Rb2Al2AsP (P2/m)

Rb2Al2AsP was built from RbInP (C2/m; itself a constructed crystal) by replacing In by Al, then making a 1 + 1 superlattice of P and As (010) planes (on the ordered crystal's own axes).

Structure relaxed by HSE06 in the program VASP. Relaxed separately: r2SCAN (VASP) and the machine-learned potential PET-OMat-S+D3(BJ).

Computing times, on virtual CPUs of a shared Intel Xeon server
Method | k-points | One run
HSE06 (VASP) | 4×2×2 | not given
r2SCAN (VASP) | 6×3×3 | not given
rSCAN (GPAW) | 6×3×3 | 3.4 min on 2 CPUs
MS1 (VASP) | 6×3×3 | not given
B3PW91 (VASP) | 4×2×2 | not given
PET-OMat-S+D3(BJ) | n/a | under 1 s on 1 CPU
One run is the wall time to compute the 12-atom cell from scratch, at fixed geometry with those k-points, plus any analysis of its bands, orbitals and charges, which differs between methods. Semilocal runs correct the energies, forces and stresses of HSE06 (VASP) for a coarse k-mesh, and a single run's time leaves them out.

The formation energy's elemental references include orthorhombic P. The HSE06 k-mesh is coarse, which can put its gap about 0.05 eV off.

The crystal is monoclinic (P2/m). Its primitive cell in POSCAR format:
Rb2Al2AsP
1.0
0 0 -4.0255
2.7234 -8.1344 0
-9.9638 0.1443 0
As P Rb Al
2 2 4 4
Direct
0 0.0781 0.29
0 0.9219 0.71
0.5 0.591 0.7827
0.5 0.409 0.2173
0 0.7097 0.0598
0.5 0.2144 0.5743
0 0.2903 0.9402
0.5 0.7856 0.4257
0 0.3931 0.3545
0.5 0.8949 0.8536
0 0.6069 0.6455
0.5 0.1051 0.1464

At 0 K, PET-OMat-S+D3(BJ) finds no imaginary vibration in a supercell of 24 atoms.

Property | Method and value
Band gap (eV) | HSE06 gives 1.10, r2SCAN gives 0.79
Formation energy (eV/atom) | HSE06 gives −0.517, r2SCAN gives −0.573, PET-OMat-S+D3(BJ) gives −0.437
Volume per atom (Å³) | HSE06 gives 27.06, r2SCAN gives 26.89, PET-OMat-S+D3(BJ) gives 26.05
Bulk modulus (GPa) | PET-OMat-S+D3(BJ) gives 32

In HSE06 the gap is indirect. The hybrid B3PW91 in the program VASP disagrees on the band gap, giving 1.54 eV. Local-orbital LDA in the program SIESTA disagrees on the band gap, giving 0.47 eV.